YCo3NiSn6 (Cm)

This crystal was derived from YCo4Sn6 (I-42m; itself a constructed crystal) by replacing 25% of the Co by Ni in an ordered pattern.

How was it computed?
Structure relaxed by r2SCAN in the program VASP. Relaxed separately: PBEsol (VASP) and the machine-learned potential MACE-MPA-0.

Computing times, on virtual CPUs of a shared Intel Xeon server
Method | k-points | One run
r2SCAN (VASP) | 7×7×7 | 8.7 min on 16 CPUs
PBEsol (VASP) | 7×7×7 | 3 min on 12 CPUs
MACE-MPA-0 | n/a | under 1 s on 1 CPU
One run is the wall time to compute the 11-atom cell from scratch, at fixed geometry with those k-points, plus any analysis of its bands, orbitals and charges, which differs between methods.

The properties listed below are for a state with no moment on Co or Ni. The density of states is a broadened average over interpolated bands, and can be 20% or more from the value at the Fermi level itself.

Where are the atoms?
The crystal is monoclinic (Cm). Its primitive cell in extended XYZ format, in Å:
11
Lattice="-3.3257 3.3354 4.6749 3.3354 -3.3257 4.6749 3.3395 3.3395 -4.668" pbc="T T T"
Ni 1.183 1.183 3.957
Co 1.182 -1.153 5.361
Co 2.158 2.158 -0.714
Co -1.153 1.182 5.361
Y 0.018 0.018 0.019
Sn 0.017 3.33 0.032
Sn 3.33 0.017 0.032
Sn 1.159 1.159 6.603
Sn 4.48 2.159 -1.919
Sn 2.209 2.209 1.92
Sn 2.159 4.48 -1.919

What does the calculation predict?
Formation energy (eV/atom): r2SCAN gives −0.173, PBEsol gives −0.336, MACE-MPA-0 gives −0.264
Volume per atom (Å³): r2SCAN gives 18.94, PBEsol gives 18.53, MACE-MPA-0 gives 19.19
Bulk modulus (GPa): MACE-MPA-0 gives 96
Density of states within 0.4 eV of E_F (states/eV per atom): r2SCAN gives 0.56, PBEsol gives 0.60

It has no band gap in r2SCAN, and the states at the Fermi level are mainly Co d.

What is known of its stability?
At 0 K, MACE-MPA-0 finds no imaginary vibration at the zone centre. Its r2SCAN energy of mixing from YCo4Sn6 and YNi4Sn6 in the I-42m structure is +4 meV/atom.